Relaxed structures: Fm-3m YN(100) on Pnma Sr3GeO(010)

4 cells of YN(100) on 1 of Sr3GeO(010), with [01-1] along [100]; the film is strained by +3.1% and +3.0% in the plane and −1.1% along its normal. The learned potential PET-MAD placed the film on the substrate, for up to three pairs of terminations. DFT then relaxed up to 6 Å on each side of the interface, with the rest of the substrate held and the rest of the film rigid, and the same atoms of each slab alone.

The interface (10 Ge, 40 N, 10 O, 30 Sr and 40 Y atoms), relaxed in r2SCAN+rVV10:
130
Lattice="7.1166 0 0 0 7.1282 0 0 0 64" pbc="T T F"
O 3.639 3.915 7.662
Sr 5.51 5 7.86
Sr 2.041 5.384 7.903
Sr 3.467 2.792 9.69
Sr 7.018 0.613 9.965
Ge 0.242 3.669 10.016
Ge 3.856 6.902 9.976
Sr 5.536 5.107 12.112
Sr 2.006 5.509 12.097
O 0.027 0.052 12.433
O 3.579 3.509 12.505
Sr 5.129 1.579 12.791
Sr 1.606 1.997 12.795
Ge 3.441 0.027 14.989
Ge 6.999 3.537 14.989
Sr 3.603 3.969 14.989
Sr 0.045 6.723 14.989
Sr 5.167 1.61 17.212
Sr 1.608 1.954 17.212
O 0 0 17.506
O 3.558 3.564 17.506
Sr 5.508 5.174 17.801
Sr 1.95 5.518 17.801
Sr 7.072 0.405 20.024
Sr 3.513 3.159 20.024
Ge 0.117 3.591 20.024
Ge 3.675 7.101 20.024
Sr 5.508 5.174 22.246
Sr 1.95 5.518 22.246
O 0 0 22.541
O 3.558 3.564 22.541
Sr 5.167 1.61 22.835
Sr 1.608 1.954 22.835
Ge 3.441 0.027 25.058
Ge 6.999 3.537 25.058
Sr 3.603 3.969 25.058
Sr 0.045 6.723 25.058
Sr 5.162 1.615 27.227
Sr 1.639 1.962 27.224
O 3.571 3.52 27.536
O 0.013 0.056 27.604
Sr 5.486 5.159 27.895
Sr 1.956 5.475 27.909
Sr 7.073 0.646 30.036
Ge 0.181 3.679 30.001
Ge 3.762 6.933 30.017
Sr 3.523 2.815 30.271
Sr 5.439 5.152 32.046
Sr 1.974 5.31 32.056
O 3.652 3.792 32.429
Y 3.694 3.432 34.58
N 1.878 5.382 34.692
N 5.551 5.366 34.682
Y 0.154 0.001 34.84
Y 3.718 0.03 34.763
N 1.924 1.741 34.837
N 5.5 1.752 34.834
Y 0.148 3.464 34.772
Y 1.949 1.771 37.128
Y 5.472 1.77 37.127
N 0.153 3.541 37.072
N 3.708 3.564 37.123
Y 1.957 5.295 37.084
Y 5.465 5.294 37.084
N 0.151 7.101 37.107
N 3.716 7.092 37.07
N 1.932 1.756 39.517
N 5.49 1.756 39.517
Y 0.153 3.538 39.517
Y 3.711 3.538 39.517
N 1.932 5.32 39.517
N 5.49 5.32 39.517
Y 0.153 7.102 39.517
Y 3.711 7.102 39.517
Y 1.932 1.756 41.932
Y 5.49 1.756 41.932
N 0.153 3.538 41.932
N 3.711 3.538 41.932
Y 1.932 5.32 41.932
Y 5.49 5.32 41.932
N 0.153 7.102 41.932
N 3.711 7.102 41.932
N 1.932 1.756 44.347
N 5.49 1.756 44.347
Y 0.153 3.538 44.347
Y 3.711 3.538 44.347
N 1.932 5.32 44.347
N 5.49 5.32 44.347
Y 0.153 7.102 44.347
Y 3.711 7.102 44.347
Y 1.932 1.756 46.763
Y 5.49 1.756 46.763
N 0.153 3.538 46.763
N 3.711 3.538 46.763
Y 1.932 5.32 46.763
Y 5.49 5.32 46.763
N 0.153 7.102 46.763
N 3.711 7.102 46.763
N 1.932 1.756 49.178
N 5.49 1.756 49.178
Y 0.153 3.538 49.178
Y 3.711 3.538 49.178
N 1.932 5.32 49.178
N 5.49 5.32 49.178
Y 0.153 7.102 49.178
Y 3.711 7.102 49.178
Y 1.932 1.756 51.593
Y 5.49 1.756 51.593
N 0.153 3.538 51.593
N 3.711 3.538 51.593
Y 1.932 5.32 51.593
Y 5.49 5.32 51.593
N 0.153 7.102 51.593
N 3.711 7.102 51.593
N 1.924 1.754 54.032
N 5.482 1.754 54.032
Y 0.158 3.539 54.016
Y 3.716 3.539 54.016
N 1.924 5.318 54.032
N 5.482 5.318 54.032
Y 0.158 7.103 54.016
Y 3.716 7.103 54.016
N 0.145 3.533 56.328
N 3.704 3.533 56.328
N 0.145 7.097 56.328
N 3.704 7.097 56.328
Y 1.932 1.754 56.352
Y 5.491 1.754 56.352
Y 1.932 5.318 56.352
Y 5.491 5.318 56.352

The strained slab of Fm-3m YN(100) alone (40 N and 40 Y atoms), relaxed in r2SCAN+rVV10:
80
Lattice="7.1166 0 0 0 7.1282 0 0 0 35.84" pbc="T T F"
Y 0.171 3.543 7.13
Y 3.73 3.543 7.131
Y 0.172 7.107 7.13
Y 3.729 7.106 7.13
N 1.933 1.759 7.165
N 5.492 1.76 7.165
N 1.933 5.324 7.165
N 5.491 5.323 7.165
Y 1.947 1.761 9.47
Y 5.506 1.76 9.47
N 0.166 3.543 9.451
N 3.724 3.542 9.451
Y 1.947 5.325 9.47
Y 5.506 5.325 9.47
N 0.166 7.107 9.451
N 3.724 7.106 9.451
N 1.946 1.761 11.882
N 5.505 1.761 11.882
Y 0.167 3.543 11.882
Y 3.725 3.543 11.882
N 1.946 5.325 11.882
N 5.505 5.325 11.882
Y 0.167 7.107 11.882
Y 3.725 7.107 11.882
Y 1.946 1.761 14.298
Y 5.505 1.761 14.298
N 0.167 3.543 14.298
N 3.725 3.543 14.298
Y 1.946 5.325 14.298
Y 5.505 5.325 14.298
N 0.167 7.107 14.298
N 3.725 7.107 14.298
N 1.946 1.761 16.713
N 5.505 1.761 16.713
Y 0.167 3.543 16.713
Y 3.725 3.543 16.713
N 1.946 5.325 16.713
N 5.505 5.325 16.713
Y 0.167 7.107 16.713
Y 3.725 7.107 16.713
Y 1.946 1.761 19.128
Y 5.505 1.761 19.128
N 0.167 3.543 19.128
N 3.725 3.543 19.128
Y 1.946 5.325 19.128
Y 5.505 5.325 19.128
N 0.167 7.107 19.128
N 3.725 7.107 19.128
N 1.946 1.761 21.544
N 5.505 1.761 21.544
Y 0.167 3.543 21.544
Y 3.725 3.543 21.544
N 1.946 5.325 21.544
N 5.505 5.325 21.544
Y 0.167 7.107 21.544
Y 3.725 7.107 21.544
Y 1.946 1.761 23.959
Y 5.505 1.761 23.959
N 0.167 3.543 23.959
N 3.725 3.543 23.959
Y 1.946 5.325 23.959
Y 5.505 5.325 23.959
N 0.167 7.107 23.959
N 3.725 7.107 23.959
N 1.939 1.759 26.397
N 5.497 1.759 26.397
Y 0.172 3.544 26.381
Y 3.731 3.544 26.381
N 1.939 5.323 26.397
N 5.497 5.323 26.397
Y 0.172 7.109 26.381
Y 3.731 7.109 26.381
Y 1.947 1.759 28.718
Y 5.505 1.759 28.718
N 0.16 3.538 28.693
N 3.718 3.538 28.693
Y 1.947 5.323 28.718
Y 5.505 5.323 28.718
N 0.16 7.103 28.693
N 3.718 7.103 28.693
